Relaxed point defects in Ca2TiSnO6 (P21/c)

Each is one defect in a periodic cell, named by the atoms that it adds and removes. Nearby atoms may have rearranged, and its site needn't be the most stable one. Unless it was free, the lattice is the bulk crystal's, which may come from another functional.

O in place of one Sn atom (Ca16O49Sn7Ti8, charge -2), loosely relaxed in r2SCAN:
80
Lattice="0 10.8603 0 7.7775 5.4301 -5.5373 -7.7937 5.4301 -5.5872" pbc="T T T"
Ti 0.003 13.606 -11.085
O -0.339 17.477 -9.983
O -0.491 11.959 -9.833
O 0.235 9.31 -9.475
O 0.291 14.705 -9.501
Ca -1.84 13.559 -8.588
O 1.918 16.8 -8.552
Ca -1.859 18.925 -8.57
Ti -0.047 10.84 -8.382
O 1.805 11.273 -8.409
Sn 3.881 10.797 -8.293
Sn -3.872 10.879 -8.347
Ca 1.937 13.568 -8.212
O -1.868 15.836 -8.234
Ti 0.004 16.26 -8.216
Ca 1.787 8.212 -8.074
O -1.965 10.297 -7.982
O -3.552 17.956 -7.429
O 4.254 12.542 -7.267
O -3.564 12.611 -7.342
O -0.244 17.83 -7.226
O 4.439 17.925 -7.237
O -0.378 12.427 -7.126
O 0.406 15.125 -6.794
O 3.452 15.186 -6.805
O 0.355 9.675 -6.681
O 3.405 9.742 -6.654
O -4.298 15.258 -6.686
O -4.601 9.877 -6.573
Ca -2.137 5.957 -5.894
Ca 5.944 16.352 -5.876
O 1.968 7.496 -5.762
Ca 5.968 10.884 -5.801
O 1.873 13.137 -5.771
O -5.907 13.172 -5.701
O -6.124 7.562 -5.645
Ca -1.742 10.635 -5.646
Ti -0.045 13.512 -5.612
Sn -3.841 13.61 -5.594
Sn 3.877 13.574 -5.574
Sn 3.894 8.1 -5.549
Ti 0.113 8.165 -5.512
O -3.792 9.234 -5.499
O -1.658 8.321 -5.428
O 5.86 14.091 -5.36
O -1.848 14.191 -5.449
Ca 1.884 5.257 -5.255
Ca -5.773 5.423 -5.265
O 5.832 8.627 -5.328
Ca -6.163 10.914 -5.293
Ca 1.87 10.854 -5.305
O 4.212 11.811 -4.61
O 4.299 6.383 -4.501
O -3.341 11.951 -4.545
O -3.63 6.443 -4.365
O -0.315 12.013 -4.42
O -0.227 6.446 -4.339
O -4.491 9.428 -4.246
O 0.412 9.264 -3.97
O 0.366 3.79 -3.88
O 3.43 9.163 -3.865
O 3.47 14.628 -3.859
O -4.304 14.538 -3.848
Ca -1.929 7.923 -3.185
Ca -1.794 13.529 -3.108
Ti 0.015 5.316 -2.858
Sn -3.861 10.943 -2.858
O 1.856 11.332 -2.947
O 1.918 5.852 -2.821
O -1.91 10.26 -2.825
Sn 3.895 10.849 -2.831
Ti 0.029 10.871 -2.727
O -1.866 4.925 -2.563
Ca 1.867 8.177 -2.46
Ca 2.099 2.699 -2.247
O -0.328 7.032 -1.572
O -0.415 12.357 -1.64
O 0.307 9.759 -1.176
O 0.268 4.246 -1.118
Ti -0.037 8.115 -0.033

O in place of one Sn atom (Ca16O49Sn7Ti8, charge -4), loosely relaxed in r2SCAN:
80
Lattice="0 10.8603 0 7.7775 5.4301 -5.5373 -7.7937 5.4301 -5.5872" pbc="T T T"
O -0.344 12.003 -9.896
O -0.306 17.513 -9.928
O 0.33 9.327 -9.491
O 0.214 14.797 -9.496
Ca -1.79 13.575 -8.648
O 1.907 16.815 -8.493
Ca -1.822 18.996 -8.528
Ti -0.013 10.862 -8.379
Sn -3.884 10.957 -8.364
O 1.867 11.279 -8.361
Sn 3.93 10.803 -8.266
Ti 0.028 16.26 -8.27
Sn 3.919 16.346 -8.294
O -1.869 10.42 -8.172
Ca 1.938 13.598 -8.197
O -1.898 15.848 -8.239
Ca 1.806 8.19 -8.03
O -3.506 17.979 -7.467
O 4.367 7.15 -7.262
O 4.204 12.586 -7.285
O -3.458 12.669 -7.336
O -0.32 12.479 -7.17
O -0.255 17.851 -7.196
O 0.383 15.152 -6.787
O 0.339 9.694 -6.725
O -4.231 9.95 -6.73
O -4.331 15.262 -6.702
O 3.39 9.767 -6.634
O 3.622 15.365 -6.529
O -6.169 7.123 -6.182
Ca -2.118 5.894 -5.956
Ca -2.073 10.634 -5.791
Ca 5.962 16.305 -5.819
O 1.954 7.547 -5.714
Ca 6.097 10.874 -5.72
O -5.863 13.098 -5.731
O 1.889 13.197 -5.74
O -1.742 8.431 -5.555
Ti -0.047 13.519 -5.613
Sn -3.833 13.611 -5.599
Sn 3.932 13.589 -5.565
Sn 3.906 8.137 -5.546
Ti 0.037 8.199 -5.538
O 5.899 8.638 -5.382
O -1.858 14.233 -5.435
Ca 1.834 5.285 -5.292
Ca 1.809 10.89 -5.338
O 5.933 14.051 -5.344
Ca -5.724 10.578 -5.232
Ca -5.777 5.219 -5.14
O -5.876 8.032 -5.104
O 4.242 11.807 -4.648
O -3.396 11.976 -4.484
O -0.379 12.024 -4.481
O -3.578 6.346 -4.395
O -0.364 6.487 -4.366
O 4.435 6.522 -4.442
O 0.384 9.288 -3.996
O 0.36 3.846 -3.894
O 3.554 3.845 -3.92
O 3.453 9.184 -3.86
O -4.225 9.315 -3.804
O -4.314 14.542 -3.84
Ca -2.267 8.07 -3.391
Ca -1.818 13.534 -3.13
O 1.883 5.974 -2.996
O 1.846 11.406 -3.043
Ti 0 5.409 -2.883
Sn 3.87 10.893 -2.844
O -1.843 10.318 -2.709
Ti 0.007 10.878 -2.719
O -1.85 4.892 -2.467
Ca 1.842 8.236 -2.483
Ca 2.269 2.892 -2.343
O -0.536 12.372 -1.656
O -0.318 7.006 -1.569
O 0.387 9.768 -1.185
O 0.424 4.216 -1.137
Ti 0.039 2.701 -0.06
Ti 0.02 8.038 -0.027

O in place of one Sn atom (Ca16O49Sn7Ti8, charge -6), loosely relaxed in r2SCAN:
80
Lattice="0 10.8603 0 7.7775 5.4301 -5.5373 -7.7937 5.4301 -5.5872" pbc="T T T"
O -0.263 17.462 -9.976
O -0.353 11.987 -9.872
O 0.314 14.761 -9.641
O 0.323 20.124 -9.589
Ca 2.21 13.444 -9.111
Ca -1.983 18.892 -8.694
Ca -1.77 13.534 -8.633
O 1.836 11.246 -8.386
O 1.853 16.769 -8.397
Sn 3.918 10.753 -8.274
Ti -0.07 10.933 -8.283
O -1.898 15.808 -8.32
Ti -0.003 16.232 -8.342
O -1.902 10.299 -8.178
Sn 3.823 16.167 -8.172
Ca 1.843 8.191 -8.084
O 3.667 14.124 -7.7
O -3.526 12.624 -7.368
O -3.532 17.911 -7.364
O 4.299 18.047 -7.353
O -0.331 17.797 -7.203
O -0.41 12.351 -7.135
O 4.642 12.086 -6.991
O -4.434 9.977 -6.879
O 0.289 15.04 -6.874
O 0.341 9.621 -6.767
O 3.295 9.666 -6.698
O -4.305 15.283 -6.711
O 3.694 15.855 -6.082
Ca -2.216 5.908 -5.884
Ca 6.058 10.931 -5.766
O -5.863 13.106 -5.795
Sn 3.863 13.653 -5.763
Ca 5.985 16.328 -5.8
O -6.101 7.545 -5.744
O 1.908 7.574 -5.705
Ca -2.517 10.462 -5.712
O 1.866 13.086 -5.729
Sn 3.888 8.083 -5.582
Ti -0.023 8.174 -5.603
Ti -7.75 13.616 -5.579
Sn -3.822 13.612 -5.634
Ti 0.021 13.572 -5.615
O 5.945 14.021 -5.502
O -1.857 14.222 -5.484
Ca 1.615 5.369 -5.441
O -1.78 8.383 -5.425
O 5.858 8.686 -5.428
Ca -5.89 10.811 -5.369
Ca 1.817 10.827 -5.354
Ca -5.872 5.334 -5.286
O 4.296 11.93 -4.533
O -0.391 6.432 -4.443
O -0.367 11.941 -4.434
O -3.394 12.11 -4.408
O -3.687 6.537 -4.282
O 4.624 6.682 -4.329
O -4.223 9.704 -4.344
O 0.36 9.268 -3.991
O 0.396 14.632 -4.025
O -4.402 14.66 -3.97
O 3.374 9.227 -3.938
O 3.681 14.5 -3.872
O 1.891 5.954 -3.191
Ca -1.842 13.403 -3.198
Ca -2.124 8.003 -3.137
O 1.841 11.37 -2.98
Ti -0.029 5.414 -2.897
Sn 3.885 5.461 -2.933
Ti -0.023 10.852 -2.881
Sn 3.869 10.879 -2.868
O -1.831 4.763 -2.677
O -1.872 10.345 -2.667
Ca 1.839 8.169 -2.53
Ca 2.251 2.788 -2.278
O -0.248 6.924 -1.7
O -0.446 12.379 -1.63
O 0.382 4.236 -1.247
O 0.381 9.707 -1.208
Ti -0.021 2.736 -0.172

O in place of one Sn atom (Ca16O49Sn7Ti8, charge +3, atomic moments summing to 0.8 μB), loosely relaxed in r2SCAN:
80
Lattice="0 10.8603 0 7.7775 5.4301 -5.5373 -7.7937 5.4301 -5.5872" pbc="T T T"
O -0.217 12.146 -9.978
O -0.346 17.464 -9.904
O 0.333 14.757 -9.573
O 0.263 20.206 -9.632
Ca -1.868 19.044 -8.675
Ca -1.82 13.423 -8.572
O 1.89 11.359 -8.517
O 1.865 16.683 -8.493
O -1.861 10.505 -8.375
Ti -0.056 16.255 -8.435
Ti 0.034 10.822 -8.27
Sn 3.839 10.843 -8.271
O -1.921 15.722 -8.279
Ca 1.845 8.167 -8.226
Sn 3.908 16.414 -8.243
Ca 1.727 13.617 -8.035
O -3.565 17.978 -7.548
O 4.211 7.307 -7.361
O -3.538 12.622 -7.317
O 4.296 12.466 -7.188
O -0.493 17.824 -7.186
O -0.318 12.345 -7.105
O 0.343 9.601 -6.89
O -4.194 9.874 -6.768
O 3.363 15.126 -6.814
O 0.218 15.09 -6.749
O 3.432 9.856 -6.57
O -4.256 15.311 -6.621
Ca -2.038 10.932 -5.922
Ca -1.911 16.26 -5.896
O 1.874 7.542 -5.811
Ca 5.902 11.034 -5.824
Ti 0.078 7.876 -5.689
O -5.907 13.102 -5.698
O 1.84 13.099 -5.695
Sn 3.84 8.144 -5.574
Sn -3.91 13.578 -5.573
Sn 3.837 13.563 -5.564
Ca 6.083 16.242 -5.599
O -5.451 7.626 -5.495
Ti 7.616 8.252 -5.493
Ti -0.028 13.569 -5.522
O 5.871 13.956 -5.475
O 5.862 8.705 -5.413
Ca -5.773 10.743 -5.379
O -1.92 13.995 -5.373
Ca 1.837 5.232 -5.311
Ca -5.967 5.318 -5.321
Ca 1.718 10.82 -5.342
O -4.152 7.985 -5.056
O -1.194 9.1 -4.777
O -0.339 6.526 -4.474
O 4.345 6.495 -4.541
O -3.412 6.711 -4.503
O -3.625 11.82 -4.518
O 4.273 11.938 -4.386
O -0.411 11.985 -4.328
O 0.108 9.302 -4.078
O -4.353 3.872 -3.959
O 3.469 14.7 -3.967
O -4.289 8.872 -3.933
O 3.289 9.126 -3.903
O 0.313 14.683 -3.939
O 1.843 5.934 -3.019
Ca -1.775 13.589 -3.023
O 1.83 11.239 -2.95
Ti 0.037 5.392 -2.779
Sn 3.87 5.49 -2.823
Ca -1.867 8.127 -2.829
Sn 3.854 10.719 -2.829
O -1.922 5.022 -2.714
Ti -0.03 11.027 -2.711
Ca 1.782 8.163 -2.462
O -1.923 10.482 -2.46
Ca 2.121 2.829 -2.349
O -0.277 6.945 -1.602
O -0.168 1.617 -1.522
O 0.385 4.253 -1.206
O 0.295 9.658 -1.238
Ti 0.019 8.129 -0.017

O in place of one Sn atom (Ca16O49Sn7Ti8, charge +1, atomic moments summing to 2.6 μB), loosely relaxed in r2SCAN:
80
Lattice="0 10.8603 0 7.7775 5.4301 -5.5373 -7.7937 5.4301 -5.5872" pbc="T T T"
O -0.189 12.096 -9.991
O -0.313 17.454 -9.928
O 0.319 14.738 -9.575
O 0.301 9.322 -9.546
Ca -1.872 13.479 -8.6
Ca -1.854 18.994 -8.559
O 1.87 11.327 -8.403
O 1.897 16.674 -8.446
O -1.875 10.468 -8.283
Ti -0.005 10.814 -8.34
Sn 3.87 10.841 -8.264
Ti -0.066 16.229 -8.346
O -1.946 15.842 -8.185
Sn 3.922 16.339 -8.245
Ca 1.772 8.14 -8.096
Ca 1.787 13.585 -8.046
O 4.35 7.168 -7.244
O -3.555 12.521 -7.249
O 4.259 12.553 -7.168
O -0.297 17.793 -7.174
O -3.533 7.134 -7.142
O -0.331 12.402 -7.124
O 0.315 9.689 -6.814
O 0.259 15.08 -6.825
O -4.111 10.25 -6.553
O -4.278 15.305 -6.605
O 3.522 9.901 -6.506
O 3.535 15.343 -6.508
O -5.577 7.482 -6.176
O -4.239 7.77 -6.112
Ca -1.913 10.842 -5.803
Ca 5.874 11.019 -5.802
Ca 6.035 16.299 -5.773
Ca -1.974 16.42 -5.789
O 1.9 7.655 -5.745
O -5.915 13.088 -5.712
Ti -0.075 8.139 -5.582
Sn 3.846 8.14 -5.554
Ti 7.627 8.211 -5.608
O 1.864 13.186 -5.602
Ti -0.102 13.552 -5.598
O -1.792 8.597 -5.513
Ti 7.763 13.521 -5.545
Sn -3.928 13.572 -5.543
Sn 3.884 13.616 -5.491
O -1.935 14.076 -5.45
Ca 1.671 5.402 -5.415
O 5.893 8.696 -5.412
Ca 1.732 10.86 -5.381
Ca -5.935 10.753 -5.272
O 5.911 14.026 -5.348
Ca -5.901 5.331 -5.22
O 4.47 6.528 -4.477
O -3.471 6.469 -4.354
O -0.357 6.591 -4.366
O -3.434 11.957 -4.403
O -0.322 12.057 -4.361
O 4.347 11.965 -4.332
O 0.203 3.944 -4.034
O 0.317 9.314 -3.985
O -4.362 3.753 -3.842
O 3.544 9.038 -3.77
O -4.479 9.285 -3.831
O 3.567 3.66 -3.684
Ca -2.06 8.02 -3.24
O 1.884 5.894 -3.053
Ca -1.856 13.516 -3.093
O 1.882 11.271 -3.018
Sn 3.878 5.469 -2.882
Ti -0.027 5.44 -2.816
Ti -0.003 10.744 -2.778
Sn 3.826 10.761 -2.806
Ca 1.639 13.54 -2.819
O -1.878 4.94 -2.56
O -1.88 10.339 -2.642
Ca 1.786 8.139 -2.516
O -0.284 1.591 -1.586
O -0.323 7.005 -1.602
O 0.437 4.232 -1.223
O 0.354 9.729 -1.186

O in place of one Sn atom (Ca16O49Sn7Ti8, charge -1, atomic moments summing to 0.9 μB), loosely relaxed in r2SCAN:
80
Lattice="0 10.8603 0 7.7775 5.4301 -5.5373 -7.7937 5.4301 -5.5872" pbc="T T T"
Ti 0.013 13.599 -11.082
O -0.332 17.483 -9.975
O -0.47 11.971 -9.837
O 0.234 9.317 -9.474
O 0.298 14.708 -9.501
Ca -1.843 13.56 -8.589
O 1.931 16.776 -8.569
Ca -1.83 18.928 -8.581
Ti -0.038 10.841 -8.379
Sn -3.862 10.888 -8.376
O 1.814 11.277 -8.411
Sn 3.881 10.802 -8.298
O -1.873 15.85 -8.225
Ti 0.004 16.259 -8.226
Ca 1.783 8.2 -8.084
Ca 1.899 13.574 -8.148
O -1.969 10.302 -7.985
O -3.557 17.981 -7.416
O 4.247 12.54 -7.256
O -3.576 12.605 -7.341
O -0.237 17.826 -7.218
O 4.433 17.938 -7.245
O -0.365 12.432 -7.123
O 0.391 15.127 -6.788
O 3.431 15.175 -6.826
O 0.348 9.679 -6.687
O -4.279 15.269 -6.665
O -4.596 9.841 -6.563
O 3.431 9.775 -6.632
Ca -2.085 5.9 -5.869
Ca 5.959 16.369 -5.873
O 1.97 7.518 -5.766
Ca 5.966 10.879 -5.787
O -6.119 7.558 -5.691
Ca -1.723 10.65 -5.658
O 1.876 13.137 -5.744
O -5.91 13.197 -5.697
Sn 3.9 8.112 -5.553
O -3.878 9.092 -5.553
Ti -0.047 13.516 -5.6
Sn -3.847 13.599 -5.585
Sn 3.881 13.59 -5.57
Ti 0.112 8.161 -5.512
O -1.671 8.34 -5.423
O 5.861 14.106 -5.366
O -1.857 14.172 -5.437
Ca 1.874 5.271 -5.261
Ca -5.79 5.419 -5.266
O 5.842 8.62 -5.336
Ca 1.862 10.849 -5.303
Ca -6.17 10.943 -5.308
O -3.398 11.887 -4.581
O 4.299 6.391 -4.52
O 4.252 11.862 -4.544
O -3.61 6.435 -4.379
O -0.319 12.016 -4.416
O -0.213 6.461 -4.338
O -4.477 9.352 -4.309
O 0.408 9.269 -3.975
O 0.358 3.803 -3.879
O 3.445 9.162 -3.856
O 3.455 14.64 -3.863
O -4.281 14.519 -3.828
Ca -1.909 7.918 -3.167
Ca -1.793 13.553 -3.09
O 1.864 11.332 -2.945
Ti 0.015 5.325 -2.837
O 1.926 5.841 -2.796
O -1.921 10.258 -2.828
Sn 3.886 10.835 -2.812
Sn -3.858 10.948 -2.845
Ti 0.025 10.869 -2.733
O -1.864 4.949 -2.565
Ca 1.866 8.172 -2.467
Ca 2.016 2.711 -2.313
O -0.41 12.359 -1.651
O -0.315 7.033 -1.562
O 0.303 9.764 -1.18
O 0.272 4.254 -1.124
Ti -0.04 8.132 -0.034

O in place of one Sn atom (Ca16O49Sn7Ti8, charge -3, atomic moments summing to 0.9 μB), loosely relaxed in r2SCAN:
80
Lattice="0 10.8603 0 7.7775 5.4301 -5.5373 -7.7937 5.4301 -5.5872" pbc="T T T"
O -0.308 17.472 -9.956
O -0.299 12.024 -9.922
O 0.32 9.32 -9.508
O 0.235 14.742 -9.503
Ca -1.797 13.555 -8.626
O 1.899 16.798 -8.497
Ca -1.854 19 -8.523
Ti -0.007 10.872 -8.383
O 1.874 11.284 -8.365
Sn 3.921 10.789 -8.279
O -1.893 15.832 -8.256
Ti 0.011 16.261 -8.27
Sn 3.916 16.351 -8.293
O -1.867 10.431 -8.191
Ca 1.795 8.185 -8.054
Ca 1.941 13.61 -8.144
O -3.534 17.956 -7.457
O 4.258 12.548 -7.26
O -3.463 12.654 -7.322
O 4.387 7.141 -7.24
O -0.318 12.462 -7.165
O -0.269 17.847 -7.208
O -4.248 9.935 -6.754
O 0.371 15.141 -6.797
O 0.342 9.688 -6.734
O -4.329 15.251 -6.699
O 3.416 9.77 -6.627
O 3.594 15.345 -6.551
O -5.977 7.237 -6.066
Ca -2.129 5.874 -5.949
Ca -2.083 10.641 -5.805
Ca 6 10.954 -5.784
Ca 5.977 16.295 -5.8
O 1.933 7.548 -5.728
O -5.867 13.088 -5.733
O 1.888 13.191 -5.734
Ti 0.018 8.205 -5.555
O -1.756 8.436 -5.557
Ti -0.053 13.51 -5.599
Sn -3.834 13.604 -5.594
Sn 3.923 13.59 -5.571
Sn 3.875 8.129 -5.546
O 5.894 8.677 -5.399
O 5.931 14.029 -5.35
O -1.861 14.217 -5.427
Ca 1.82 5.286 -5.304
Ca -5.736 10.621 -5.254
Ca 1.818 10.889 -5.345
Ca -5.796 5.202 -5.154
O -5.755 8.083 -5.033
O 4.212 11.822 -4.624
O -3.408 11.965 -4.484
O -0.374 12.019 -4.463
O -3.574 6.353 -4.385
O -0.377 6.495 -4.38
O 4.454 6.544 -4.438
O 0.374 9.297 -3.982
O 0.359 3.844 -3.901
O 3.553 3.85 -3.931
O 3.449 9.178 -3.865
O -4.198 9.302 -3.804
O -4.324 14.539 -3.85
Ca -2.236 8.069 -3.37
Ca -1.799 13.501 -3.118
O 1.876 5.97 -3.008
O 1.844 11.402 -3.016
Ti -0.011 5.431 -2.9
Sn 3.902 5.528 -2.788
Sn 3.868 10.876 -2.841
O -1.844 10.36 -2.678
Ti 0.029 10.824 -2.729
O -1.843 4.878 -2.497
Ca 1.847 8.221 -2.481
Ca 2.201 2.884 -2.422
O -0.43 1.543 -1.582
O -0.321 7.009 -1.592
O 0.385 9.764 -1.185
O 0.428 4.219 -1.131
Ti -0.075 2.777 -0.07
Ti 0.021 8.028 -0.016

O in place of one Sn atom (Ca16O49Sn7Ti8, charge -5, atomic moments summing to 0.9 μB), loosely relaxed in r2SCAN:
80
Lattice="0 10.8603 0 7.7775 5.4301 -5.5373 -7.7937 5.4301 -5.5872" pbc="T T T"
O -0.279 17.433 -10.006
O -0.366 11.974 -9.873
O 0.329 14.737 -9.617
O 0.295 20.107 -9.593
Ca 2.226 13.458 -9.028
Ca -1.788 13.519 -8.66
Ca -1.931 18.899 -8.669
O 1.873 16.787 -8.468
O 1.823 11.235 -8.4
Sn 3.905 10.735 -8.298
Ti -0.073 10.932 -8.289
O -1.883 15.786 -8.289
Ti 0.005 16.219 -8.321
Sn 3.874 16.326 -8.286
O -1.919 10.305 -8.185
Ca 1.819 8.203 -8.081
O 3.58 14.334 -7.475
O 4.282 7.293 -7.413
O -3.539 12.637 -7.398
O -3.525 17.913 -7.403
O -0.314 17.792 -7.226
O 4.575 12.158 -7.062
O -0.412 12.359 -7.146
O -4.409 9.96 -6.859
O 0.333 15.048 -6.86
O 0.315 9.615 -6.765
O 3.299 9.713 -6.677
O -4.315 15.294 -6.696
O 3.741 15.951 -6.193
Ca -2.231 5.934 -5.87
Ca 6.044 10.925 -5.834
O -5.867 13.079 -5.801
Ca 6.053 16.273 -5.801
O -6.085 7.568 -5.691
O 1.913 7.559 -5.717
Ca -2.455 10.434 -5.738
O 1.864 13.049 -5.712
Sn 3.873 13.52 -5.669
Sn -3.826 13.618 -5.654
Sn 3.889 8.103 -5.596
Ti -0.014 8.162 -5.59
Ti -7.751 13.565 -5.576
Ti 0.018 13.559 -5.622
O 5.917 13.988 -5.482
O -1.856 14.211 -5.491
Ca 1.644 5.339 -5.401
O -1.781 8.342 -5.441
O 5.859 8.681 -5.411
Ca -5.871 10.773 -5.357
Ca -5.899 5.34 -5.289
Ca 1.78 10.798 -5.336
O -0.37 6.415 -4.458
O 4.306 11.849 -4.547
O -3.37 12.093 -4.455
O 4.56 6.6 -4.415
O -0.358 11.938 -4.434
O -3.698 6.575 -4.257
O -4.134 9.631 -4.283
O 0.342 9.26 -3.994
O 0.378 14.628 -4.015
O -4.423 14.651 -3.991
O 3.386 9.19 -3.92
O 3.609 14.538 -3.924
O 1.88 5.943 -3.159
Ca -1.783 13.439 -3.203
Ca -2.152 8.075 -3.14
O 1.853 11.351 -2.975
Ti -0.031 5.42 -2.903
Sn 3.879 5.465 -2.911
Sn 3.883 10.844 -2.855
Ti -0.008 10.869 -2.86
O -1.849 4.781 -2.666
O -1.873 10.382 -2.661
Ca 1.815 8.168 -2.529
Ca 2.252 2.775 -2.254
O -0.279 6.939 -1.715
O -0.414 12.38 -1.622
O 0.373 4.243 -1.232
O 0.359 9.701 -1.206
Ti -0.005 2.75 -0.143

Ca in place of one O atom (Ca17O47Sn8Ti8, charge +2), loosely relaxed in r2SCAN:
80
Lattice="0 10.8603 0 7.7775 5.4301 -5.5373 -7.7937 5.4301 -5.5872" pbc="T T T"
Ti -0.023 13.539 -11.047
Ti -0.063 18.998 -11.006
O -0.35 11.994 -10.02
O -0.345 17.436 -9.922
O 0.272 9.288 -9.503
O 0.261 14.699 -9.541
Ca -1.924 13.615 -8.77
O 1.881 16.678 -8.595
O 1.86 11.302 -8.475
Ca -1.914 18.999 -8.436
Ti 0.021 10.843 -8.275
Sn 3.855 10.816 -8.284
Sn -3.92 16.308 -8.326
Ti -0.025 16.281 -8.311
O -1.936 10.504 -8.203
O -1.906 15.845 -8.166
Ca 1.797 8.135 -8.087
Ca 1.772 13.602 -8.028
O -0.232 12.556 -7.354
O -3.693 12.7 -7.371
O -3.666 7.156 -7.234
O 4.27 12.49 -7.206
O -0.223 17.819 -7.222
O 4.305 17.853 -7.247
O 0.209 9.743 -6.736
O 3.37 15.125 -6.714
O 0.337 15.153 -6.705
O 3.417 9.792 -6.618
O -4.291 9.865 -6.646
O -4.362 15.313 -6.612
Ca -1.973 11.853 -6.365
O 1.904 7.615 -5.751
Ca 5.891 10.913 -5.756
Ca 5.872 16.331 -5.791
Ca -1.929 16.398 -5.808
O -5.956 7.675 -5.685
O 1.862 13.048 -5.681
O -5.939 13.147 -5.655
Sn 3.88 8.127 -5.585
O -1.852 8.171 -5.556
Ti 0.067 7.94 -5.499
O 5.872 8.619 -5.473
Sn 3.876 13.545 -5.523
Sn -3.987 13.66 -5.529
Ti 0.086 13.661 -5.468
O -1.916 14.022 -5.489
Sn -3.974 8.192 -5.406
Ca -6.029 10.875 -5.414
O 5.879 14.038 -5.377
Ca 1.896 5.341 -5.255
Ca -5.975 5.411 -5.265
Ca 1.786 10.748 -5.269
Ca -1.701 10.122 -4.723
O 4.257 6.471 -4.482
O -3.419 11.861 -4.545
O -0.401 11.956 -4.465
O -3.579 6.402 -4.443
O -0.24 6.458 -4.395
O 4.303 11.919 -4.412
O 0.243 9.189 -3.996
O 3.48 9.207 -3.869
O 0.337 14.651 -3.928
O 3.432 14.653 -3.891
O -4.254 3.665 -3.762
Ca -1.901 13.521 -3.044
O 1.86 5.897 -2.896
Ca -1.79 7.8 -2.914
O 1.847 11.309 -2.938
Sn 3.839 5.442 -2.789
Sn -3.932 10.778 -2.819
Ti 0.03 5.364 -2.671
O -1.88 4.998 -2.633
O -1.905 10.215 -2.572
Ti 0.069 10.896 -2.598
Ca 1.861 8.205 -2.475
Ca 1.949 2.76 -2.427
O -0.345 12.396 -1.633
O -0.265 6.913 -1.523
O 0.339 4.224 -1.212
O 0.326 9.716 -1.166

Ca in place of one O atom (Ca17O47Sn8Ti8, charge +4), loosely relaxed in r2SCAN:
80
Lattice="0 10.8603 0 7.7775 5.4301 -5.5373 -7.7937 5.4301 -5.5872" pbc="T T T"
O -0.326 17.437 -9.93
O -0.138 11.918 -9.763
O 0.261 14.767 -9.556
O 0.173 20.088 -9.542
Ca -1.967 18.807 -8.725
Ca -1.845 13.53 -8.597
Ti -0.39 10.578 -8.463
O 1.875 16.665 -8.459
Ti -0.051 16.401 -8.393
Sn -3.865 16.288 -8.347
O -2.078 10.197 -8.17
O -1.878 15.843 -8.249
Ca 1.804 8.159 -8.087
Ca 1.93 14.249 -8.126
O 3.906 12.554 -7.468
Ca 1.778 11.647 -7.37
O -3.51 7.099 -7.27
O 4.21 7.27 -7.342
O -0.316 7.025 -7.185
O -3.464 12.501 -7.24
O -0.352 12.426 -7.117
O 0.471 9.882 -6.9
O -4.388 9.775 -6.707
O 3.385 9.948 -6.728
O 0.281 15.148 -6.695
O -4.247 15.233 -6.682
O 3.481 15.274 -6.666
Ca -1.815 16.333 -5.906
Ca -1.881 10.975 -5.764
Ca 5.943 16.323 -5.781
O 1.874 7.764 -5.691
Ca 6.017 10.792 -5.682
O 1.853 13.021 -5.72
O -5.927 13.124 -5.728
O -5.838 7.652 -5.561
Ti -7.694 8.167 -5.551
Sn -3.834 8.171 -5.586
Sn 3.905 8.159 -5.577
Sn -3.916 13.616 -5.562
Ti -0.048 13.615 -5.618
Sn 3.847 13.564 -5.583
Ca -6.013 16.21 -5.568
Ti -0.03 8.05 -5.483
O -1.829 8.671 -5.459
O 5.839 13.981 -5.508
O 5.936 8.499 -5.391
Ca 1.875 5.412 -5.288
Ca -5.879 10.837 -5.342
O -1.901 14.077 -5.311
Ca 1.884 10.537 -4.951
O -3.289 6.524 -4.475
O 4.281 6.46 -4.482
O 4.282 11.887 -4.499
O -3.497 12.008 -4.459
O -0.324 6.56 -4.399
O -0.275 11.984 -4.298
O -4.629 4.031 -3.976
O 0.373 3.867 -3.935
O 3.513 9.202 -3.885
O -4.153 9.314 -3.944
O 0.28 9.26 -3.933
O 3.416 14.635 -3.914
Ca -1.888 8.172 -3.014
Ca -1.676 13.399 -2.987
Sn -3.541 5.321 -2.909
O 1.852 5.968 -2.91
Ti 0.089 5.338 -2.775
Sn 3.8 5.442 -2.774
Ti -0.022 10.871 -2.767
Sn -3.846 10.966 -2.786
O 1.905 11.241 -2.775
O -1.886 10.481 -2.587
Ca 1.93 2.718 -2.489
O -1.754 4.765 -2.483
Ca 1.887 8.228 -2.5
O -0.384 6.913 -1.588
O -0.213 1.469 -1.469
O 0.411 4.208 -1.165
O 0.254 9.608 -1.21
Ti -0.04 8.076 -0.137
